Relaxed structures from a DFT study of these cases:
- an O vacancy near the interface of amorphous SiO2 on amorphous InGaZnO4
- an O vacancy with added 2 H near the interface of amorphous SiO2 on amorphous InGaZnO4

They can include metastable forms and reference structures, such as a clean host or a free molecule. Learned potentials proposed many of the starting structures, and made any amorphous part.

A periodic cell (Ga20H2In20O149Si35Zn20, charge +4), relaxed in r2SCAN:
246
Lattice="11 0 0 0 11 0 0 0 26.3236" pbc="T T T"
Si 9.292 10.134 0.146
O 4.739 10.187 0.062
O 7.601 9.916 0.171
O 6.631 1.85 0.335
O 9.613 0.628 0.516
O 4.508 3.697 0.554
O 1.571 7.446 0.569
Ga 6.256 0.105 0.735
Zn 8.714 2.234 0.691
O 2.038 2.362 0.804
O 9.548 6.125 0.774
O 2.074 10.304 0.87
In 5.335 5.752 0.955
O 6.707 7.337 1.011
Zn 0.382 6.03 1.223
O 10.012 9.093 1.195
In 8.619 7.621 1.83
Ga 0.996 8.785 1.889
Zn 2.967 3.794 2.007
In 1.877 0.924 2.294
O 9.019 3.28 2.266
O 1.075 4.642 2.352
O 6.038 10.761 2.497
O 4.283 5.355 2.703
Zn 4.605 9.355 2.735
O 2.709 8.422 2.883
Ga 10.685 3.519 2.968
O 10.98 7.342 2.984
O 6.002 2.813 3.164
O 0.726 10.186 3.206
O 0.443 1.941 3.434
O 3.499 10.892 3.369
Zn 7.849 2.45 3.543
O 3.134 2.485 3.484
O 8.176 8.531 3.634
Ga 5.554 4.475 3.803
Zn 3.677 6.955 3.768
O 7.012 5.596 3.907
Zn 7.401 10.27 3.865
In 5.019 1.193 4.026
Zn 0.769 5.831 4.139
O 5.159 8.186 4.233
Ga 2.25 9.799 4.222
O 8.551 0.793 4.27
O 10.361 4.442 4.589
In 10.617 0.545 4.747
In 9.986 8.128 4.714
Zn 6.861 7.386 4.836
O 2.466 6.101 5
Ga 2.529 2.156 5.207
O 6.162 10.879 5.287
In 8.397 4.899 5.355
O 1.746 0.495 5.456
O 4.783 4.547 5.474
O 7.276 3.116 5.623
O 2.736 8.971 5.749
O 8.641 6.921 5.806
O 10.589 9.739 5.772
O 4.238 1.849 5.954
O 0.254 6.948 6.047
Zn 5.039 9.319 5.952
O 1.835 3.514 6.299
Ga 3.163 4.896 6.31
In 7.884 1.167 6.395
O 10.058 1.763 6.402
Zn 10.823 3.553 6.443
Ga 1.967 7.476 6.518
Ga 5.634 3.454 6.747
O 6.23 7.931 6.857
O 9.391 4.736 7.282
In 2.021 10.427 7.307
O 3.243 6.394 7.432
Ga 10.028 6.563 7.448
O 8.157 10.432 7.519
Zn 10.028 9.747 7.631
O 4.28 10.106 7.619
Ga 4.497 0.934 7.691
O 6.12 1.807 7.655
O 6.467 4.878 7.773
O 3.944 3.849 7.903
Zn 5.278 6.579 7.922
Ga 7.524 8.727 7.904
O 1.626 8.522 8.168
O 2.741 1.208 8.289
O 9.236 8.027 8.272
Zn 10.301 1.558 8.429
O 8.446 2.216 8.536
Ga 2.34 2.985 8.459
O 0.31 10.9 8.484
Ga 7.931 4.035 8.615
O 0.499 3.177 8.731
O 0.474 6.04 8.655
Ga 6.81 1.476 9.447
In 2.324 6.909 9.399
O 4.489 7.545 9.503
Ga 10.806 4.649 9.636
O 6.88 8.986 9.632
O 5.041 0.696 9.735
Zn 4.786 4.07 9.802
O 8.968 4.99 9.833
In 4.811 9.579 9.756
Zn 0.925 9.605 9.993
O 6.58 3.291 10.051
O 3.072 3.057 10.263
O 3.511 5.546 10.607
O 2.848 10.087 10.704
O 7.596 0.661 10.925
In 3.127 1.103 10.883
In 8.382 9.606 10.891
O 10.317 10.294 10.878
O 1.442 7.96 11.075
Ga 8.163 5.872 11.24
O 0.493 4.974 11.324
O 6.338 5.907 11.325
Ga 4.76 6.804 11.303
O 9.769 2.465 11.359
Zn 2.334 4.294 11.573
O 9.082 7.38 11.679
Ga 10.592 0.882 11.796
O 1.292 1.549 11.901
In 7.758 2.571 11.86
O 4.786 8.599 11.977
In 0.199 6.933 12.392
Zn 10.325 3.928 12.576
O 8.178 4.538 12.563
In 2.714 8.949 12.672
O 5.83 2.803 12.809
O 7.599 9.508 12.849
O 3.662 1.316 12.974
O 4.44 5.966 13.155
In 6.185 4.829 13.314
O 9.984 0.087 13.428
O 2.471 4.238 13.524
O 2.111 6.964 13.525
Ga 5.81 9.21 13.459
Si 5.104 1.597 13.634
Zn 8.592 7.961 13.577
O 5.957 0.226 13.676
Zn 7.976 0.216 13.702
O 10.375 5.556 13.726
O 10.462 8.439 13.738
O 1.448 10.216 13.716
In 1.842 2.076 13.869
Si 3.048 5.714 13.991
O 8.222 2.079 14.116
O 10.836 2.73 14.065
Si 10.924 9.932 14.137
O 6.695 7.708 14.344
O 4.159 9.231 14.44
Si 9.515 2.574 14.981
O 4.814 2.228 15.119
Si 9.854 5.481 15.238
O 6.435 5.209 15.297
O 8.705 6.641 15.444
Si 7.054 6.654 15.544
O 9.183 4.047 15.596
O 3.397 5.719 15.598
O 10.546 10.1 15.728
O 2.002 1.927 15.867
Si 4.069 9.631 16.002
O 0.122 5.746 16.19
O 9.75 1.592 16.256
O 5.428 10.511 16.308
O 2.73 10.406 16.413
O 8.012 10.727 16.42
Si 9.63 0.03 16.649
Si 4.744 2.378 16.697
H 7.119 2.375 16.861
Si 2.407 0.891 16.999
O 6.656 7.272 16.985
O 4.22 8.372 16.991
O 6.375 1.811 17.14
Si 3.576 5.193 17.106
Si 6.632 0.063 17.168
O 4.498 3.862 17.177
O 3.878 1.381 17.585
Si 0.597 5.605 17.704
O 2.12 5.002 17.783
Si 5.311 7.542 17.813
O 4.503 6.147 18.119
O 1.373 0.866 18.225
O 9.983 10.791 18.198
O 0.599 7.097 18.332
O 10.558 4.677 18.531
O 6.601 10.704 18.716
Si 10.986 0.757 19.041
O 10.165 2.144 19.17
O 5.821 8.217 19.205
H 5.037 5.698 19.505
O 2.647 8.151 19.63
Si 10.376 3.625 19.737
Si 1.155 7.511 19.774
Si 5.91 9.743 19.826
O 4.361 10.142 20.088
O 0.312 0.205 20.51
O 5.39 5.558 20.453
O 0.218 8.59 20.512
O 0.727 3.589 20.617
O 9.139 4.048 20.72
O 3.186 4.323 20.668
O 1.256 6.181 20.686
Si 3.392 9.037 20.761
Si 1.694 4.723 21.169
O 6.704 9.84 21.204
Si 0.68 9.896 21.367
Si 4.535 4.433 21.491
O 4.336 7.975 21.601
Si 5.338 6.756 21.746
O 2.28 9.763 21.664
O 5.131 3.025 21.87
O 6.872 7.04 22.023
Si 8.883 3.908 22.307
O 7.558 3.078 22.658
O 4.697 5.559 22.676
O 1.767 4.734 22.755
O 10.937 9.96 22.776
Si 6.786 10.353 22.761
O 6.105 0.826 22.881
O 9.154 8.039 22.928
Si 6.132 2.415 23.02
O 10.143 3.189 23.018
O 8.735 5.396 23.024
O 8.37 10.573 23.043
Si 8.054 6.898 23.119
Si 9.546 9.544 23.445
O 6.125 9.29 23.757
Si 1.855 4.808 24.339
O 5.626 2.89 24.478
Si 10.556 3.195 24.581
O 7.473 6.877 24.64
O 2.679 3.495 24.832
O 2.4 6.253 24.753
O 0.561 1.987 24.927
O 0.334 4.62 24.934
O 9.753 9.555 25.029
O 2.799 8.981 25.082
O 2.938 0.776 25.188
O 9.194 3.326 25.446
Si 2.084 2.131 25.527
In 8.499 5.297 25.613
In 6.151 8.421 25.6
Si 2.743 7.486 25.743
Si 3.124 10.337 25.943
Si 5.802 3.157 26.074
O 4.304 7.228 26.191
O 6.759 4.479 26.306

A periodic cell (Ga20H2In20O149Si35Zn20, charge +3, net moment 1 μB), relaxed in r2SCAN:
246
Lattice="11 0 0 0 11 0 0 0 26.3236" pbc="T T T"
O 6.929 4.533 0.013
O 4.817 10.267 0.025
Si 9.361 10.049 0.101
O 7.668 9.957 0.184
O 9.846 0.521 0.38
O 6.792 1.874 0.426
Zn 8.918 2.11 0.537
O 1.56 7.479 0.509
O 4.7 3.719 0.588
Zn 0.473 5.791 0.621
Ga 6.323 0.139 0.736
O 2.193 2.514 0.764
O 2.173 10.439 0.821
In 5.427 5.784 0.932
O 9.565 6.029 0.997
O 6.659 7.458 1.146
O 10.026 9.027 1.197
In 8.64 7.569 1.908
Ga 0.909 8.702 1.916
Zn 3.011 3.89 2.002
O 9.114 3.2 2.117
In 1.898 0.992 2.201
O 1.083 4.737 2.225
O 6.036 10.801 2.496
O 4.301 5.403 2.68
Zn 4.589 9.396 2.691
O 2.683 8.455 2.845
Ga 10.723 3.598 2.864
O 10.944 7.463 3.098
O 0.718 10.253 3.137
O 6.035 2.858 3.208
Zn 7.875 2.431 3.317
O 0.502 2.028 3.397
O 3.495 10.935 3.361
O 3.174 2.55 3.46
Zn 3.655 6.993 3.733
O 8.156 8.565 3.675
Ga 5.547 4.521 3.803
O 7.006 5.644 3.879
Zn 0.781 5.904 3.924
Zn 7.388 10.301 3.855
In 5.009 1.237 4.009
O 8.535 0.852 4.216
O 5.119 8.241 4.234
Ga 2.221 9.843 4.16
O 10.351 4.5 4.501
In 10.611 0.608 4.671
Zn 6.828 7.427 4.824
In 9.951 8.18 4.793
O 2.404 6.151 4.957
Ga 2.498 2.207 5.149
In 8.4 4.923 5.299
O 6.159 10.94 5.285
O 1.714 0.557 5.423
O 4.759 4.629 5.473
O 7.231 3.207 5.71
O 2.65 9.025 5.716
O 8.588 6.935 5.836
O 10.549 9.839 5.782
O 4.206 1.907 5.934
Zn 5.01 9.371 5.924
O 0.199 6.997 6.106
O 10.024 1.823 6.349
O 1.796 3.554 6.26
Zn 10.794 3.612 6.346
Ga 3.106 4.947 6.263
In 7.84 1.228 6.35
Ga 1.914 7.522 6.488
Ga 5.587 3.507 6.746
O 6.181 7.976 6.855
O 9.36 4.76 7.268
In 1.941 10.477 7.26
O 3.181 6.436 7.404
Ga 9.966 6.6 7.466
O 8.087 10.492 7.515
Ga 4.443 0.976 7.648
Zn 9.957 9.822 7.633
O 4.234 10.148 7.579
O 6.061 1.848 7.664
O 3.877 3.895 7.88
O 6.364 4.906 7.876
Zn 5.217 6.624 7.898
Ga 7.469 8.779 7.903
O 1.595 8.582 8.174
O 2.693 1.238 8.265
O 9.181 8.086 8.276
Zn 10.263 1.619 8.371
Ga 2.297 3.015 8.438
O 8.402 2.246 8.519
O 0.259 10.956 8.483
Ga 7.899 4.058 8.577
O 0.468 3.21 8.736
O 0.402 6.091 8.702
Ga 6.76 1.501 9.433
In 2.262 6.947 9.38
O 4.42 7.593 9.484
Ga 10.76 4.666 9.639
O 6.812 9.01 9.633
O 4.982 0.723 9.733
Zn 4.764 4.098 9.744
In 4.743 9.626 9.71
O 8.92 4.995 9.825
Zn 0.879 9.63 9.972
O 6.535 3.289 10.098
O 3.041 3.08 10.247
O 3.454 5.581 10.595
O 2.799 10.105 10.707
O 7.54 0.661 10.902
In 3.078 1.126 10.874
In 8.31 9.631 10.9
O 10.258 10.292 10.872
O 1.393 7.979 11.085
Ga 8.106 5.875 11.213
O 0.43 4.974 11.345
O 6.277 5.951 11.277
Ga 4.696 6.852 11.257
O 9.701 2.475 11.375
Zn 2.285 4.303 11.546
O 9.027 7.377 11.662
Ga 10.524 0.883 11.789
O 1.228 1.547 11.893
In 7.696 2.53 11.896
O 4.721 8.601 12.008
In 0.15 6.93 12.386
Zn 10.267 3.933 12.592
O 8.074 4.554 12.562
In 2.659 8.961 12.679
O 5.766 2.784 12.878
O 7.53 9.493 12.882
O 3.595 1.303 12.971
In 6.088 4.826 13.18
O 4.396 5.971 13.155
O 9.919 0.07 13.422
O 2.424 4.226 13.497
O 2.059 6.949 13.519
Zn 8.546 7.951 13.539
Ga 5.736 9.219 13.489
O 5.894 0.203 13.665
Si 5.022 1.563 13.679
O 10.257 5.592 13.742
O 10.404 8.425 13.734
O 1.388 10.205 13.733
Zn 7.912 0.179 13.822
In 1.767 2.047 13.871
Si 2.991 5.697 13.974
O 8.175 2.062 14.096
O 10.764 2.751 14.068
Si 10.86 9.923 14.142
O 6.692 7.63 14.361
O 4.117 9.202 14.504
Si 9.446 2.559 14.994
O 4.693 2.105 15.173
O 6.433 5.209 15.286
Si 9.818 5.449 15.277
O 9.101 4.035 15.597
O 3.377 5.685 15.565
O 8.684 6.606 15.605
Si 7.064 6.715 15.639
O 10.465 10.068 15.723
O 1.779 1.872 15.86
H 5.99 4.676 15.982
Si 4.051 9.635 16.075
O 9.726 1.567 16.241
O 0.125 5.634 16.195
O 5.411 10.478 16.349
O 7.948 10.704 16.424
O 2.742 10.473 16.479
Si 9.551 0.015 16.642
Si 4.865 2.306 16.761
Si 2.327 0.952 17.023
O 4.729 3.913 16.988
Si 3.597 5.107 17.054
O 6.517 7.181 17.054
O 4.157 8.381 17.072
Si 6.584 0.119 17.234
O 6.314 1.734 17.229
O 3.703 1.62 17.648
O 2.154 4.678 17.661
Si 0.691 5.431 17.674
Si 5.17 7.478 17.928
O 4.336 6.103 18.098
O 9.931 10.758 18.18
O 1.326 0.886 18.292
O 0.876 6.925 18.275
O 10.653 4.565 18.561
O 6.579 10.583 18.752
Si 10.929 0.662 19.075
O 10.138 2.055 19.314
O 5.754 8.129 19.291
H 2.969 2.934 19.738
Si 1.403 7.357 19.727
O 2.812 8.143 19.678
Si 10.405 3.556 19.795
Si 5.961 9.637 19.912
O 3.238 3.677 20.308
O 4.459 10.06 20.372
O 1.673 5.963 20.52
O 0.358 8.296 20.521
O 0.233 10.952 20.475
O 0.786 3.475 20.661
Si 4.937 3.905 20.691
O 9.214 4.107 20.746
O 4.843 5.487 20.933
Si 3.445 8.943 20.953
Si 1.9 4.512 21.093
O 6.845 9.736 21.243
Si 0.667 9.674 21.351
O 2.248 9.706 21.705
O 4.141 7.837 21.931
O 5.15 3.033 22.014
Si 5.009 6.507 22.202
Si 8.941 3.941 22.339
O 6.573 6.828 22.303
O 7.69 2.954 22.57
O 2.261 4.603 22.623
O 10.895 9.705 22.74
O 8.931 7.99 22.837
Si 6.845 10.317 22.782
O 6.153 0.79 22.859
Si 6.255 2.377 23.043
O 10.319 3.446 23.011
O 8.607 5.367 23.076
O 8.418 10.569 23.114
Si 7.887 6.838 23.225
Si 9.489 9.405 23.432
O 4.508 5.646 23.5
O 6.17 9.285 23.799
Si 3.042 5.072 23.97
O 5.856 2.855 24.531
Si 10.655 3.432 24.609
O 2.36 6.365 24.671
O 0.819 2.342 24.841
O 7.554 6.885 24.814
O 3.034 3.719 24.854
O 9.731 9.332 25.014
O 2.862 9.087 25.073
O 3.075 0.938 25.152
O 10.973 4.916 25.211
O 9.187 3.156 25.283
Si 2.316 2.368 25.475
In 8.742 5.253 25.641
In 6.197 8.442 25.649
Si 2.759 7.575 25.702
Si 3.205 10.47 25.898
Si 6.011 3.192 26.12
O 4.306 7.251 26.186

A periodic cell (Ga20H2In20O149Si35Zn20, charge +3, net moment 1 μB), relaxed in r2SCAN:
246
Lattice="11 0 0 0 11 0 0 0 26.3236" pbc="T T T"
O 6.89 4.557 0.002
O 4.798 10.294 0.028
Si 9.361 10.087 0.136
O 7.667 9.986 0.196
O 6.754 1.893 0.411
O 9.827 0.551 0.488
O 1.569 7.48 0.525
Zn 8.887 2.138 0.596
O 4.657 3.746 0.58
Zn 0.48 5.79 0.616
Ga 6.305 0.155 0.744
O 2.16 2.516 0.742
O 2.151 10.449 0.816
In 5.415 5.812 0.956
O 9.581 6.011 1.05
O 6.674 7.467 1.164
O 10.027 9.023 1.19
In 8.659 7.57 1.934
Ga 0.911 8.708 1.926
Zn 2.992 3.893 1.997
In 1.876 1.003 2.198
O 9.073 3.234 2.165
O 1.078 4.74 2.225
O 6.033 10.807 2.5
O 4.292 5.415 2.688
Zn 4.585 9.404 2.701
Ga 10.705 3.614 2.875
O 2.683 8.466 2.85
O 10.941 7.476 3.111
O 0.713 10.26 3.142
O 6.016 2.868 3.189
O 0.479 2.035 3.388
Zn 7.861 2.463 3.406
O 3.488 10.947 3.351
O 3.156 2.555 3.453
Zn 3.65 7.005 3.747
O 8.161 8.575 3.689
Ga 5.544 4.529 3.804
O 7.004 5.651 3.889
Zn 0.777 5.912 3.933
Zn 7.385 10.308 3.861
In 5.004 1.243 4.006
O 8.536 0.849 4.234
O 5.12 8.246 4.237
Ga 2.22 9.86 4.167
O 10.353 4.514 4.513
In 10.612 0.615 4.678
Zn 6.829 7.434 4.835
In 9.954 8.193 4.813
O 2.403 6.154 4.961
Ga 2.502 2.214 5.151
In 8.4 4.936 5.316
O 6.152 10.944 5.284
O 1.719 0.563 5.42
O 4.759 4.63 5.474
O 7.24 3.194 5.668
O 2.649 9.03 5.717
O 8.589 6.946 5.847
O 10.565 9.849 5.799
O 4.211 1.915 5.93
Zn 5.013 9.374 5.929
O 0.202 7.001 6.113
O 1.801 3.559 6.26
Ga 3.108 4.949 6.268
In 7.851 1.225 6.363
O 10.034 1.827 6.356
Zn 10.8 3.618 6.357
Ga 1.917 7.527 6.496
Ga 5.593 3.502 6.737
O 6.184 7.975 6.858
O 9.365 4.762 7.274
In 1.941 10.479 7.263
O 3.187 6.439 7.405
Ga 9.975 6.6 7.479
O 8.091 10.483 7.514
O 4.237 10.146 7.581
Ga 4.451 0.973 7.65
O 6.07 1.849 7.654
Zn 9.962 9.824 7.65
O 6.388 4.902 7.844
O 3.888 3.897 7.885
Zn 5.226 6.615 7.899
Ga 7.475 8.771 7.909
O 1.603 8.582 8.18
O 2.699 1.24 8.256
O 9.189 8.085 8.287
Zn 10.274 1.621 8.381
Ga 2.308 3.015 8.445
O 8.409 2.24 8.513
O 0.267 10.957 8.495
Ga 7.898 4.051 8.595
O 0.478 3.212 8.735
O 0.413 6.09 8.706
Ga 6.768 1.494 9.43
In 2.274 6.945 9.386
O 4.432 7.585 9.483
Ga 10.771 4.665 9.643
O 6.82 9.004 9.639
O 4.989 0.722 9.721
In 4.752 9.619 9.714
Zn 4.769 4.089 9.754
O 8.931 4.99 9.83
Zn 0.891 9.624 9.983
O 6.548 3.288 10.083
O 3.051 3.071 10.252
O 3.465 5.573 10.594
O 2.812 10.097 10.707
O 7.545 0.648 10.894
In 3.087 1.117 10.88
In 8.318 9.617 10.915
O 10.267 10.278 10.88
O 1.407 7.97 11.093
Ga 8.116 5.865 11.225
O 0.445 4.965 11.346
O 6.285 5.934 11.269
Ga 4.71 6.842 11.258
O 9.713 2.455 11.372
Zn 2.3 4.299 11.555
O 9.034 7.369 11.671
Ga 10.536 0.865 11.805
O 1.238 1.536 11.896
In 7.712 2.507 11.902
O 4.736 8.593 12.002
In 0.165 6.922 12.395
Zn 10.282 3.914 12.586
O 8.078 4.535 12.561
In 2.675 8.948 12.69
O 5.773 2.764 12.847
O 7.546 9.478 12.898
O 3.607 1.284 12.972
In 6.091 4.802 13.177
O 4.408 5.958 13.152
O 9.927 0.052 13.435
O 2.439 4.216 13.503
O 2.073 6.936 13.529
Ga 5.75 9.202 13.49
Zn 8.557 7.932 13.556
O 5.905 0.189 13.665
Si 5.037 1.55 13.673
O 10.257 5.573 13.726
O 10.416 8.409 13.749
O 1.395 10.191 13.73
Zn 7.921 0.158 13.861
In 1.781 2.039 13.872
Si 3.009 5.686 13.986
O 8.183 2.047 14.096
O 10.772 2.733 14.065
Si 10.872 9.908 14.156
O 6.687 7.609 14.361
O 4.131 9.173 14.496
Si 9.456 2.543 14.995
O 4.73 2.123 15.155
O 6.438 5.18 15.284
Si 9.825 5.434 15.263
O 9.113 4.021 15.592
O 3.413 5.669 15.571
O 8.685 6.59 15.58
Si 7.065 6.689 15.634
O 10.482 10.055 15.739
O 1.808 1.851 15.852
H 5.986 4.654 15.979
Si 4.063 9.603 16.07
O 9.733 1.55 16.239
O 0.133 5.639 16.169
O 5.428 10.443 16.34
O 7.961 10.682 16.422
O 2.743 10.428 16.452
Si 9.564 0.002 16.657
Si 4.875 2.281 16.755
Si 2.346 0.912 17.008
O 4.717 3.883 17.008
Si 3.597 5.088 17.07
O 6.535 7.144 17.058
O 4.178 8.345 17.063
Si 6.592 0.1 17.227
O 6.333 1.714 17.213
O 3.742 1.534 17.609
O 2.14 4.711 17.653
Si 0.676 5.446 17.661
Si 5.188 7.448 17.928
O 4.356 6.073 18.122
O 1.324 0.83 18.249
O 9.923 10.758 18.201
O 0.819 6.946 18.26
O 10.629 4.574 18.528
O 6.582 10.569 18.751
Si 10.947 0.675 19.066
O 10.154 2.069 19.285
O 5.769 8.113 19.289
O 2.766 8.154 19.625
Si 1.344 7.379 19.711
Si 10.403 3.572 19.773
Si 5.965 9.621 19.907
O 3.22 3.873 20.417
O 4.46 10.027 20.374
O 0.273 0.005 20.485
Si 4.806 3.962 20.547
O 1.588 6.018 20.543
O 0.32 8.357 20.492
O 0.73 3.528 20.688
O 9.17 4.114 20.693
Si 3.433 8.896 20.91
O 5.29 5.423 20.952
Si 1.882 4.547 21.082
Si 0.68 9.706 21.339
O 6.838 9.741 21.251
O 2.264 9.666 21.704
O 4.125 7.733 21.827
H 4.257 2.248 21.998
O 4.988 2.891 21.989
Si 5.062 6.474 22.19
Si 8.893 4.007 22.278
O 7.536 3.118 22.47
O 6.546 6.974 22.484
O 2.058 4.665 22.669
O 10.923 9.765 22.739
O 6.164 0.813 22.846
Si 6.865 10.324 22.783
O 8.96 8.057 22.874
O 10.191 3.405 23.009
O 8.611 5.433 23.018
Si 6.27 2.379 23.083
O 8.431 10.624 23.093
Si 7.932 6.898 23.276
O 4.438 5.563 23.396
Si 9.522 9.481 23.44
O 6.18 9.362 23.85
Si 2.966 5.062 23.936
O 5.818 2.878 24.528
Si 10.589 3.421 24.593
O 2.375 6.354 24.715
O 0.766 2.34 24.819
O 3.008 3.685 24.801
O 7.655 6.923 24.877
O 9.76 9.453 25.022
O 3.034 0.934 25.125
O 2.856 9.088 25.077
O 10.923 4.904 25.201
O 9.134 3.146 25.307
Si 2.266 2.364 25.454
In 8.741 5.25 25.7
Si 2.768 7.58 25.718
In 6.225 8.458 25.671
Si 3.187 10.477 25.897
Si 5.973 3.215 26.135
O 4.327 7.276 26.186

A periodic cell (Ga20H2In20O149Si35Zn20, charge +3, net moment 1 μB), relaxed in r2SCAN:
246
Lattice="11 0 0 0 11 0 0 0 26.3236" pbc="T T T"
O 4.779 10.303 0.039
Si 9.345 10.096 0.144
O 7.65 9.993 0.193
O 6.737 1.902 0.397
O 9.805 0.562 0.49
O 1.563 7.484 0.522
Zn 8.869 2.151 0.606
O 4.64 3.759 0.576
Zn 0.478 5.794 0.617
Ga 6.291 0.167 0.742
O 2.152 2.518 0.737
O 2.13 10.451 0.811
In 5.408 5.82 0.961
O 9.58 6.011 1.058
O 6.678 7.467 1.16
O 10.015 9.033 1.194
In 8.661 7.57 1.943
Ga 0.912 8.716 1.924
Zn 2.988 3.895 1.997
In 1.878 1.007 2.198
O 9.063 3.244 2.173
O 1.078 4.743 2.22
O 6.037 10.811 2.498
O 4.294 5.417 2.692
Zn 4.589 9.406 2.695
O 2.684 8.469 2.844
Ga 10.702 3.619 2.872
O 10.943 7.48 3.107
O 0.717 10.262 3.142
O 6.016 2.868 3.176
O 3.492 10.948 3.34
O 0.474 2.037 3.376
Zn 7.863 2.474 3.433
O 3.157 2.553 3.448
Zn 3.652 7.01 3.747
O 8.163 8.573 3.695
Ga 5.551 4.529 3.8
O 7.012 5.652 3.89
Zn 0.783 5.916 3.931
Zn 7.39 10.308 3.857
In 5.013 1.241 4
O 8.543 0.845 4.232
O 5.124 8.246 4.226
Ga 2.226 9.862 4.163
O 10.36 4.522 4.51
In 10.621 0.615 4.671
Zn 6.832 7.431 4.836
In 9.961 8.193 4.815
O 2.41 6.152 4.958
Ga 2.519 2.213 5.153
In 8.406 4.94 5.324
O 6.156 10.938 5.279
O 1.732 0.563 5.414
O 4.769 4.62 5.468
O 7.255 3.185 5.644
O 2.66 9.028 5.71
O 10.575 9.851 5.794
O 4.227 1.909 5.928
O 8.601 6.95 5.855
Zn 5.019 9.368 5.922
O 0.215 7.006 6.112
O 10.05 1.833 6.343
O 1.818 3.558 6.257
Zn 10.819 3.623 6.346
Ga 3.123 4.949 6.266
In 7.869 1.221 6.356
Ga 1.931 7.525 6.495
Ga 5.604 3.494 6.732
O 6.193 7.965 6.843
O 9.387 4.759 7.268
In 1.966 10.477 7.258
O 3.205 6.439 7.399
Ga 9.995 6.598 7.482
O 8.105 10.479 7.505
Ga 4.48 0.957 7.649
O 6.094 1.838 7.644
Zn 9.98 9.829 7.647
O 4.252 10.132 7.58
O 6.422 4.899 7.811
O 3.912 3.896 7.884
Zn 5.25 6.603 7.905
Ga 7.492 8.761 7.883
O 1.628 8.578 8.181
O 2.729 1.235 8.256
O 9.208 8.089 8.288
Zn 10.304 1.626 8.363
Ga 2.336 3.011 8.447
O 8.434 2.229 8.502
O 0.292 10.961 8.477
Ga 7.917 4.044 8.585
O 0.505 3.211 8.729
O 0.431 6.087 8.701
Ga 6.802 1.463 9.419
In 2.302 6.931 9.384
O 4.464 7.553 9.494
Ga 10.788 4.66 9.638
O 6.842 8.992 9.612
O 5.028 0.695 9.716
In 4.776 9.588 9.722
Zn 4.788 4.083 9.771
O 8.945 4.988 9.821
O 6.571 3.276 10.043
Zn 0.922 9.604 9.961
O 3.079 3.055 10.251
O 3.48 5.55 10.58
O 2.834 10.086 10.698
O 10.299 10.261 10.845
O 7.595 0.642 10.901
In 3.116 1.102 10.867
In 8.366 9.559 10.871
O 1.424 7.959 11.084
Ga 8.132 5.852 11.234
O 0.469 4.957 11.334
O 6.308 5.896 11.312
Ga 4.729 6.797 11.293
O 9.75 2.456 11.351
Zn 2.32 4.287 11.551
Ga 10.566 0.858 11.75
O 9.052 7.357 11.68
In 7.732 2.558 11.835
O 1.266 1.526 11.878
O 4.748 8.576 11.994
In 0.173 6.915 12.387
Zn 10.308 3.902 12.583
O 8.143 4.518 12.553
In 2.687 8.933 12.679
O 5.805 2.77 12.804
O 7.564 9.459 12.824
O 3.635 1.292 12.968
O 4.406 5.931 13.128
In 6.152 4.802 13.304
O 9.956 0.063 13.386
O 2.437 4.204 13.501
O 2.08 6.933 13.518
Ga 5.773 9.18 13.478
O 5.926 0.181 13.643
Zn 7.945 0.188 13.62
Si 5.082 1.557 13.625
Zn 8.557 7.933 13.593
O 10.327 5.54 13.722
O 10.431 8.421 13.733
O 1.416 10.202 13.721
In 1.805 2.037 13.853
Si 3.017 5.679 13.973
O 8.189 2.037 14.085
O 10.801 2.697 14.079
Si 10.886 9.919 14.122
O 6.669 7.727 14.408
O 4.126 9.189 14.476
Si 9.463 2.539 14.972
O 4.823 2.154 15.124
Si 9.805 5.449 15.234
O 6.398 5.197 15.277
O 8.666 6.615 15.454
O 9.123 4.015 15.574
O 3.381 5.675 15.566
Si 7.011 6.634 15.582
O 10.487 10.096 15.706
O 1.979 1.856 15.845
Si 4.059 9.578 16.046
O 0.074 5.693 16.186
O 9.66 1.566 16.264
O 5.399 10.5 16.315
O 2.71 10.351 16.455
O 7.97 10.656 16.515
Si 9.581 0.001 16.663
Si 4.745 2.323 16.697
Si 2.386 0.849 16.999
H 7.118 2.3 16.972
O 4.517 3.819 17.134
Si 3.571 5.142 17.075
O 6.621 7.178 17.051
O 4.253 8.356 17.06
O 6.351 1.746 17.203
Si 6.582 10.988 17.241
O 3.848 1.359 17.594
O 2.101 4.858 17.692
Si 0.613 5.518 17.675
Si 5.271 7.437 17.902
O 4.407 6.088 18.106
O 1.358 0.863 18.232
O 9.983 10.755 18.197
O 0.678 7.014 18.299
O 10.599 4.589 18.529
O 6.49 10.619 18.786
Si 10.987 0.695 19.062
O 10.165 2.075 19.258
O 5.797 8.119 19.287
O 2.686 8.158 19.639
Si 1.247 7.414 19.74
Si 10.399 3.58 19.767
Si 5.921 9.608 19.939
O 3.202 3.964 20.403
O 4.412 9.995 20.388
O 0.333 0.049 20.485
Si 4.789 3.989 20.537
O 0.251 8.407 20.536
O 1.476 6.048 20.568
O 0.725 3.53 20.683
O 9.15 4.088 20.683
Si 3.383 8.867 20.924
O 5.339 5.419 20.961
Si 1.846 4.585 21.083
O 6.806 9.765 21.266
Si 0.662 9.746 21.37
O 4.095 7.696 21.81
O 2.239 9.641 21.752
H 4.225 2.265 21.991
O 4.955 2.909 21.977
Si 5.063 6.467 22.193
Si 8.87 4.014 22.27
O 7.508 3.132 22.468
O 6.526 7.012 22.505
O 2.039 4.683 22.668
O 6.122 0.834 22.841
O 10.88 9.855 22.75
Si 6.823 10.345 22.802
O 8.947 8.089 22.868
O 10.165 3.414 23.009
O 8.598 5.456 22.975
Si 6.236 2.4 23.078
O 8.385 10.648 23.121
Si 7.93 6.916 23.268
O 4.433 5.55 23.39
Si 9.491 9.514 23.451
Si 2.956 5.062 23.935
O 6.133 9.384 23.863
O 5.79 2.897 24.522
Si 10.571 3.431 24.592
O 2.377 6.357 24.715
O 0.748 2.349 24.815
O 2.992 3.682 24.791
O 7.665 6.932 24.872
O 9.742 9.461 25.028
O 3.014 0.933 25.118
O 2.849 9.09 25.075
O 10.909 4.916 25.195
O 9.119 3.158 25.312
Si 2.249 2.364 25.449
In 8.731 5.26 25.712
Si 2.765 7.585 25.719
In 6.221 8.463 25.675
Si 3.172 10.48 25.897
Si 5.954 3.226 26.131
O 4.323 7.284 26.187
O 6.874 4.567 26.318
